Relaxed surfaces of Pb2O3 (P21/c)

Miller indices refer to the conventional cell with roughly a = 7.6 Å, b = 5.7 Å, c = 7.9 Å, beta = 112.9°. A slab's termination, or an adsorbate's site, needn't be the most stable one. Unless it was free, the lattice is the bulk crystal's, which may come from another functional.

A (100) slab (24 O and 16 Pb atoms), relaxed in r2SCAN:
40
Lattice="5.6735 0 0 0 7.8784 0 0 0 26.8369" pbc="T T F"
Pb 1.368 1.975 7.372
Pb 1.468 5.914 7.372
O 3.366 1.114 7.458
O 5.145 5.054 7.458
O 2.247 3.844 8.556
O 0.59 7.784 8.556
Pb 4.245 0.629 9.22
Pb 4.265 4.568 9.22
O 5.403 2.605 9.386
O 3.108 6.544 9.386
O 2.449 1.353 10.441
O 0.388 5.292 10.441
Pb 1.443 3.35 10.578
Pb 1.394 7.289 10.578
O 5.092 0.152 11.168
O 3.418 4.092 11.168
O 0.709 2.972 12.525
O 2.128 6.911 12.525
Pb 4.199 2.295 12.593
Pb 4.311 6.235 12.593
Pb 1.475 0.679 14.244
Pb 1.362 4.618 14.244
O 4.965 0.003 14.312
O 3.546 3.942 14.312
O 0.581 2.822 15.669
O 2.255 6.761 15.669
Pb 4.28 3.564 16.259
Pb 4.231 7.503 16.259
O 3.225 1.621 16.395
O 5.285 5.56 16.395
O 0.271 0.369 17.451
O 2.566 4.308 17.451
Pb 1.428 2.345 17.617
Pb 1.408 6.285 17.617
O 5.084 3.069 18.281
O 3.426 7.009 18.281
O 2.308 1.86 19.379
O 0.529 5.799 19.379
Pb 4.305 1 19.465
Pb 4.205 4.939 19.465

A (100) slab with CO added as an adsorbate (1 C, 49 O and 32 Pb atoms), relaxed in r2SCAN with the first 40 atoms held:
82
Lattice="5.6735 7.8784 0 -5.6735 7.8784 0 0 0 26.8369" pbc="T T F"
Pb 1.368 1.975 6.122
Pb -4.205 5.914 6.122
Pb 1.468 5.914 6.122
Pb 1.368 9.853 6.122
O -0.529 5.054 6.208
O -2.308 8.993 6.208
O 3.366 8.993 6.208
O -0.529 12.932 6.208
O 2.247 3.844 7.306
O -5.084 7.784 7.306
O 0.59 7.784 7.306
O 2.247 11.723 7.306
Pb -1.408 4.568 7.97
Pb -1.428 8.508 7.97
Pb 4.245 8.508 7.97
Pb -1.408 12.447 7.97
O -0.271 2.605 8.136
O -2.566 6.544 8.136
O 3.108 6.544 8.136
O -0.271 10.484 8.136
O 0.388 5.292 9.191
O -3.225 9.232 9.191
O 2.449 9.232 9.191
O 0.388 13.171 9.191
Pb 1.443 3.35 9.328
Pb -4.28 7.289 9.328
Pb 1.394 7.289 9.328
Pb 1.443 11.228 9.328
O -2.255 4.092 9.918
O -0.581 8.031 9.918
O 5.092 8.031 9.918
O -2.255 11.97 9.918
Pb -1.475 2.295 11.343
O 0.709 2.972 11.275
Pb -1.362 6.235 11.343
Pb 4.311 6.235 11.343
O -3.546 6.911 11.275
O 2.128 6.911 11.275
Pb -1.475 10.174 11.343
O 0.709 10.85 11.275
O 4.986 7.996 12.775
Pb -4.209 8.602 12.87
Pb 1.35 4.6 13.008
Pb 1.459 8.495 13.028
Pb 1.37 12.464 13.033
O -0.738 7.865 13.134
O -2.167 11.781 13.09
O -2.13 3.841 13.265
O 0.63 10.629 14.37
O 0.536 2.733 14.473
O 2.386 6.85 14.459
O -3.514 6.907 14.583
Pb 4.487 7.575 14.958
Pb -1.327 11.477 15.001
O -0.185 13.3 15.039
O -0.288 5.624 15.149
Pb -1.485 7.548 15.102
Pb -1.345 3.637 15.189
O -2.461 9.589 15.233
O 3.334 9.607 15.903
O 0.273 8.288 16.212
O 2.607 4.39 16.264
Pb 1.531 2.538 16.375
O -3.088 4.315 16.39
Pb 1.483 6.344 16.356
Pb 1.362 10.352 16.406
Pb -4.218 6.206 16.495
O -0.584 11.025 17.001
O -0.325 3.437 17.11
O -2.163 6.868 17.076
O 3.331 6.852 17.344
O -4.627 8.465 17.362
O 0.466 6.281 18.223
Pb 3.831 8.861 18.187
O 0.476 13.57 18.169
O 1.679 9.471 18.308
Pb -1.395 5.067 18.376
O -3.329 9.966 18.37
Pb -1.498 12.73 18.366
Pb -0.409 8.446 18.465
C -3.863 8.767 18.477
O -3.713 8.011 19.408

A (100) slab with CO added as an adsorbate (1 C, 49 O and 32 Pb atoms), relaxed in r2SCAN with the first 40 atoms held:
82
Lattice="5.6735 7.8784 0 -5.6735 7.8784 0 0 0 26.8369" pbc="T T F"
Pb 1.368 1.975 6.122
Pb -4.205 5.914 6.122
Pb 1.468 5.914 6.122
Pb 1.368 9.853 6.122
O -0.529 5.054 6.208
O -2.308 8.993 6.208
O 3.366 8.993 6.208
O -0.529 12.932 6.208
O 2.247 3.844 7.306
O -5.084 7.784 7.306
O 0.59 7.784 7.306
O 2.247 11.723 7.306
Pb -1.408 4.568 7.97
Pb -1.428 8.508 7.97
Pb 4.245 8.508 7.97
Pb -1.408 12.447 7.97
O -0.271 2.605 8.136
O -2.566 6.544 8.136
O 3.108 6.544 8.136
O -0.271 10.484 8.136
O 0.388 5.292 9.191
O -3.225 9.232 9.191
O 2.449 9.232 9.191
O 0.388 13.171 9.191
Pb 1.443 3.35 9.328
Pb -4.28 7.289 9.328
Pb 1.394 7.289 9.328
Pb 1.443 11.228 9.328
O -2.255 4.092 9.918
O -0.581 8.031 9.918
O 5.092 8.031 9.918
O -2.255 11.97 9.918
Pb -1.475 2.295 11.343
O 0.709 2.972 11.275
Pb -1.362 6.235 11.343
Pb 4.311 6.235 11.343
O -3.546 6.911 11.275
O 2.128 6.911 11.275
Pb -1.475 10.174 11.343
O 0.709 10.85 11.275
Pb 1.349 4.588 12.929
O -2.067 4.034 13.031
O 4.983 7.907 13.026
Pb -4.154 8.494 13.001
Pb 1.39 8.551 12.993
O -2.195 11.786 13.056
Pb 1.376 12.549 13.076
O -0.759 7.738 13.214
O 2.242 6.74 14.332
O 0.532 2.852 14.379
O 0.506 10.686 14.368
O -3.509 6.784 14.552
Pb -1.423 3.506 14.97
Pb 4.234 7.525 14.957
O 3.163 9.469 15.025
Pb -1.427 11.505 15.03
O -0.457 13.452 15.034
Pb -1.576 7.524 15.139
O -2.519 9.569 15.168
O -0.559 5.547 15.69
O 2.554 12.102 16.058
O 2.472 4.319 16.198
O 0.293 8.258 16.215
O 0.187 0.432 16.274
Pb 1.364 2.253 16.314
Pb 1.444 6.405 16.288
Pb 1.397 10.237 16.304
Pb -4.43 6.179 16.613
O 3.394 7.128 16.949
O -0.589 2.99 17.034
O -0.598 10.953 17.008
O -2.236 7.351 17.172
Pb -1.214 5.052 17.97
O 2.229 9.784 18.112
O 0.997 5.596 18.182
Pb 4.191 8.895 18.219
O -3.315 10.166 18.191
Pb -1.269 9.053 18.282
Pb 3.042 4.462 18.405
O 0.407 14.43 20.386
C -4.158 6.886 20.47
O -3.048 7.216 20.566

A (100) slab (24 O and 16 Pb atoms), relaxed in r2SCAN:
40
Lattice="5.6511 0 0 0 7.8812 0 0 0 26.8386" pbc="T T F"
Pb 1.356 1.974 7.366
Pb 1.469 5.915 7.366
O 3.352 1.108 7.453
O 5.125 5.048 7.453
O 2.237 3.837 8.554
O 0.588 7.778 8.554
Pb 4.226 0.621 9.217
Pb 4.25 4.561 9.217
O 5.381 2.597 9.381
O 3.096 6.537 9.381
O 2.44 1.344 10.443
O 0.386 5.284 10.443
Pb 1.437 3.339 10.579
Pb 1.388 7.279 10.579
O 5.07 0.147 11.168
O 3.407 4.087 11.168
O 0.706 2.963 12.528
O 2.12 6.904 12.528
Pb 4.177 2.285 12.595
Pb 4.3 6.226 12.595
Pb 1.475 0.68 14.244
Pb 1.351 4.621 14.244
O 4.945 0.002 14.311
O 3.532 3.943 14.311
O 0.582 2.818 15.671
O 2.244 6.759 15.671
Pb 4.263 3.567 16.26
Pb 4.214 7.508 16.26
O 3.212 1.621 16.396
O 5.265 5.562 16.396
O 0.27 0.369 17.457
O 2.555 4.309 17.457
Pb 1.425 2.345 17.622
Pb 1.401 6.285 17.622
O 5.063 3.068 18.285
O 3.414 7.009 18.285
O 2.299 1.858 19.386
O 0.526 5.798 19.386
Pb 4.295 0.991 19.472
Pb 4.182 4.931 19.472

A (10-2) slab (36 O and 24 Pb atoms), relaxed in r2SCAN:
60
Lattice="5.6511 0 0 0 14.1535 0 0 0 24.9151" pbc="T T F"
O 3.365 0.83 7.271
Pb 4.212 5.372 7.255
O 5.112 7.906 7.271
Pb 4.265 12.449 7.255
O 0.686 5.365 7.914
O 2.14 12.442 7.914
O 0.602 2.229 8.144
O 2.224 9.306 8.144
Pb 1.552 0.304 8.184
Pb 1.274 7.38 8.184
O 3.624 3.705 8.877
O 3.185 6.698 8.877
O 4.852 10.782 8.877
O 5.292 13.775 8.877
Pb 4.346 1.707 9.001
Pb 4.13 8.783 9.001
Pb 1.461 3.904 9.575
Pb 1.364 10.981 9.575
O 2.544 0.816 10.019
O 0.282 7.893 10.019
O 5.263 1.817 11.05
O 3.214 8.894 11.05
Pb 4.301 5.802 11.28
Pb 4.176 12.879 11.28
Pb 1.434 0.945 11.949
O 2.113 6.042 11.891
Pb 1.391 8.022 11.949
O 0.713 13.119 11.891
O 2.316 2.945 12.092
O 0.51 10.022 12.092
O 3.335 0.313 12.823
O 5.141 7.39 12.823
Pb 4.217 2.314 12.966
O 4.938 4.294 13.024
Pb 4.26 9.391 12.966
O 3.538 11.371 13.024
Pb 1.475 4.533 13.635
Pb 1.35 11.61 13.635
O 0.388 1.442 13.865
O 2.437 8.518 13.865
O 3.107 2.443 14.896
O 5.369 9.519 14.896
Pb 4.287 6.432 15.34
Pb 4.19 13.508 15.34
Pb 1.305 1.552 15.914
Pb 1.521 8.629 15.914
O 0.359 3.637 16.038
O 0.799 6.631 16.038
O 2.467 10.714 16.038
O 2.027 13.707 16.038
Pb 4.099 2.955 16.731
Pb 4.377 10.032 16.731
O 5.049 1.03 16.771
O 3.427 8.107 16.771
O 3.511 4.971 17.001
O 4.965 12.047 17.001
O 2.286 2.429 17.644
O 0.539 9.506 17.644
Pb 1.387 4.964 17.66
Pb 1.439 12.041 17.66

A (20-1) slab (36 O and 24 Pb atoms), relaxed in r2SCAN:
60
Lattice="5.6511 0 0 0 14.591 0 0 0 27.4515" pbc="T T F"
O 3.553 2.192 7.452
Pb 1.552 2.895 7.621
O 0.715 0.749 7.966
O 3.387 13.573 8.451
Pb 4.379 0.912 8.797
O 5.041 5.587 9.333
Pb 1.585 13.992 9.416
Pb 1.387 6.366 9.632
O 2.177 4.037 9.729
O 5.23 2.503 10.114
O 2.58 1.075 10.297
Pb 4.274 11.958 10.255
O 5.325 14.104 10.329
Pb 4.181 4.371 10.702
O 2.122 12.352 10.735
O 3.431 9.255 11.116
Pb 1.396 2.692 11.288
Pb 1.351 9.886 11.448
O 0.508 7.372 11.598
O 3.014 6.048 11.706
O 0.322 4.412 12.166
O 3.31 3.116 12.264
Pb 4.162 0.799 12.434
Pb 4.164 7.823 12.407
O 4.892 12.33 12.64
O 0.721 1.346 12.762
Pb 1.363 13.157 13.026
Pb 1.317 6.096 13.205
O 2.096 10.827 13.441
O 5.242 9.392 13.603
O 2.417 7.889 13.849
O 4.922 6.454 14.01
Pb 4.143 11.185 14.247
Pb 4.188 4.124 14.426
O 3.547 1.344 14.689
O 2.066 4.951 14.812
Pb 1.336 1.891 15.018
Pb 1.338 9.457 15.044
O 0.485 14.164 15.187
O 3.147 12.869 15.286
O 0.189 11.233 15.746
O 3.333 9.909 15.853
Pb 4.176 7.395 16.004
Pb 4.222 14.589 16.163
O 0.605 8.026 16.336
O 4.948 4.929 16.716
Pb 1.356 12.91 16.749
O 2.5 3.177 17.123
O 5.405 1.615 17.154
Pb 1.449 5.323 17.196
O 2.404 0.187 17.338
O 5.002 13.244 17.723
Pb 4.212 10.915 17.819
Pb 4.41 3.289 18.035
O 2.215 11.694 18.119
Pb 1.554 1.777 18.654
O 0.561 3.708 19.001
O 3.541 1.941 19.486
Pb 4.378 14.385 19.831
O 0.728 0.498 20

A (21-4) slab (72 O and 48 Pb atoms), relaxed in r2SCAN:
120
Lattice="13.6258 0 0 6.7867 12.4203 0 0 0 26.8184" pbc="T T F"
Pb 5.466 7.792 7.218
O 3.55 6.325 7.499
O 17.568 8.97 8.432
O 19.321 11.573 8.535
O 6.11 6.109 8.578
O 10.769 1.885 8.656
O 7.31 8.929 8.688
Pb 9.518 8.086 8.773
O 9.799 10.375 8.849
Pb 12.801 1.26 8.914
Pb 11.163 4.332 8.91
Pb 16.099 7.533 8.879
O 1.233 0.652 8.971
O 13.151 3.339 8.975
Pb 4.464 4.92 8.985
Pb 7.749 10.962 9.018
Pb 14.51 10.966 8.969
O 14.395 6.292 9.149
O 3.018 3.51 9.233
O 12.027 8.681 9.244
O 14.921 8.949 10.013
Pb 18.148 10.384 10.205
O 16.26 11.704 10.242
Pb 14.797 4.281 10.32
O 12.87 11.609 10.332
O 7.838 1.817 10.397
O 3.599 6.431 10.363
O 5.756 3.957 10.509
Pb 11.303 10.182 10.539
Pb 9.944 1.332 10.614
Pb 13.26 7.494 10.572
Pb 3.144 1.205 10.662
Pb 7.896 3.918 10.729
O 8.289 5.96 10.721
O 10.058 3.556 10.779
O 11.803 5.955 10.776
Pb 6.424 7.281 10.845
O 12.123 0.992 10.952
O 9.632 8.596 11.029
O 7.314 11.011 11.147
O 10.156 11.348 11.886
O 12.52 8.999 12.01
O 1.392 1.672 12.065
Pb 6.748 0.505 12.158
Pb 10.142 6.541 12.216
O 14.706 6.667 12.179
O 4.832 1.712 12.419
O 3.065 4.254 12.385
Pb 13.505 0.217 12.49
Pb 16.905 6.459 12.522
Pb 8.634 9.92 12.532
Pb 12.115 3.5 12.697
Pb 5.177 3.784 12.65
O 5.391 5.961 12.696
O 17.23 8.543 12.688
O 9.617 1.337 12.848
O 7.399 3.671 12.81
Pb 15.391 9.858 12.813
O 7.108 8.54 12.913
O 18.579 11.288 12.934
O 12.487 1.519 13.884
O 10.332 4.266 13.905
Pb 2.049 2.948 14.006
O 10.041 9.135 14.008
O 7.823 11.47 13.97
O 13.835 4.263 14.131
O 12.049 6.846 14.122
Pb 5.325 9.306 14.121
Pb 12.263 9.022 14.168
Pb 10.774 0.169 14.328
Pb 8.806 2.886 14.286
Pb 14.161 6.348 14.296
O 14.376 8.552 14.433
O 12.608 11.094 14.4
O 16.36 6.139 14.64
Pb 7.298 6.266 14.602
Pb 10.692 12.302 14.66
O 4.92 3.807 14.808
O 16.048 11.135 14.754
O 7.284 1.458 14.932
O 10.126 1.796 15.671
O 7.808 4.21 15.789
O 18.942 11.815 15.867
Pb 11.016 5.525 15.973
O 5.637 6.851 16.042
O 7.382 9.251 16.039
O 9.151 6.847 16.097
Pb 9.544 8.888 16.09
Pb 4.18 5.312 16.247
Pb 7.496 11.475 16.204
Pb 14.296 11.601 16.157
Pb 6.137 2.625 16.279
O 11.684 8.85 16.31
O 9.602 10.989 16.422
O 4.57 1.198 16.486
O 13.841 6.375 16.456
Pb 16.269 8.526 16.498
O 1.18 1.103 16.577
Pb 12.918 2.423 16.614
O 2.519 3.858 16.805
O 5.413 4.126 17.574
O 14.422 9.297 17.585
O 16.671 6.515 17.67
Pb 2.93 1.841 17.849
Pb 9.691 1.844 17.8
Pb 12.976 7.887 17.833
O 17.914 9.467 17.843
O 16.207 12.155 17.847
Pb 14.967 5.274 17.939
Pb 6.277 8.475 17.909
Pb 18.265 11.546 17.904
O 7.641 2.431 17.969
Pb 7.922 4.72 18.045
O 10.13 3.878 18.13
O 11.33 6.698 18.24
O 6.671 10.922 18.162
O 11.745 1.233 18.283
O 13.498 3.837 18.386
O 13.89 6.481 19.319
Pb 11.974 5.014 19.601

A (001) slab (24 O and 16 Pb atoms), relaxed in r2SCAN:
40
Lattice="5.6511 0 0 0 7.6106 0 0 0 30.3013" pbc="T T F"
Pb 1.547 7.254 7.144
O 3.497 6.374 7.373
O 2.396 0.973 8.738
Pb 4.213 7.348 9.03
O 0.548 6.507 9.121
O 5.122 1.325 10.13
Pb 1.379 0.387 10.586
Pb 1.455 4.197 10.731
O 3.149 6.634 10.757
O 4.97 4.122 11.487
O 2.077 2.071 11.658
Pb 4.288 1.994 12.236
O 0.385 6.99 12.268
Pb 4.198 5.772 12.512
O 2.28 4.769 12.894
O 3.307 7.366 13.685
Pb 1.423 6.376 14.148
Pb 1.367 2.67 14.437
O 5.232 5.206 14.405
O 3.544 2.551 15.09
O 0.718 0.453 15.212
Pb 4.193 0.335 15.864
O 2.406 5.409 15.897
Pb 4.248 4.24 16.153
O 0.482 3.25 16.616
O 5.106 5.846 17.407
Pb 1.372 4.844 17.789
O 3.21 3.625 18.033
Pb 1.462 1.011 18.066
O 4.903 0.933 18.643
O 2.144 6.494 18.814
O 0.323 3.981 19.544
Pb 4.281 6.418 19.57
Pb 4.204 2.617 19.716
O 2.296 1.68 20.171
O 3.374 4.109 21.18
Pb 1.387 3.268 21.272
O 5.221 2.031 21.563
O 0.671 4.241 22.928
Pb 4.373 3.362 23.158

A (100) slab (36 O and 24 Pb atoms), relaxed in r2SCAN with the first 28 atoms held:
60
Lattice="5.6511 0 0 0 7.8812 0 0 0 33.8478" pbc="T T F"
O 0.72 2.999 12.463
O 2.106 6.94 12.463
Pb 4.202 2.374 12.619
Pb 4.275 6.314 12.619
Pb 1.449 0.591 14.219
Pb 1.376 4.532 14.219
O 3.545 3.906 14.375
O 4.931 7.847 14.375
O 0.502 2.815 15.605
O 2.323 6.756 15.605
Pb 4.262 3.627 16.328
Pb 4.215 7.568 16.328
O 3.233 1.664 16.516
O 5.244 5.605 16.516
O 0.407 0.325 17.332
O 2.418 4.266 17.332
Pb 1.39 2.304 17.52
Pb 1.436 6.244 17.52
O 5.149 3.115 18.243
O 3.328 7.056 18.243
O 2.106 2.024 19.473
O 0.72 5.965 19.473
Pb 4.275 1.398 19.629
Pb 4.202 5.339 19.629
Pb 1.449 3.557 21.228
Pb 1.376 7.497 21.228
O 4.931 2.931 21.384
O 3.545 6.872 21.384
Pb 1.347 2.013 7.325
Pb 1.479 5.954 7.325
O 3.335 1.136 7.424
O 5.141 5.077 7.424
O 2.257 3.874 8.514
O 0.569 7.814 8.514
Pb 4.215 0.667 9.193
Pb 4.262 4.608 9.193
O 5.39 2.631 9.336
O 3.087 6.571 9.336
O 2.432 1.373 10.406
O 0.393 5.314 10.406
Pb 1.454 3.374 10.524
Pb 1.371 7.314 10.524
O 5.06 0.169 11.149
O 3.416 4.109 11.149
O 2.235 1.821 22.699
O 0.591 5.762 22.699
Pb 4.197 2.557 23.324
Pb 4.28 6.497 23.324
O 5.258 0.617 23.442
O 3.219 4.557 23.442
O 0.261 3.3 24.512
O 2.564 7.24 24.512
Pb 1.389 1.323 24.655
Pb 1.437 5.264 24.655
O 3.394 2.057 25.334
O 5.082 5.997 25.334
O 0.51 0.854 26.424
O 2.316 4.794 26.424
Pb 4.304 3.917 26.523
Pb 4.172 7.858 26.523
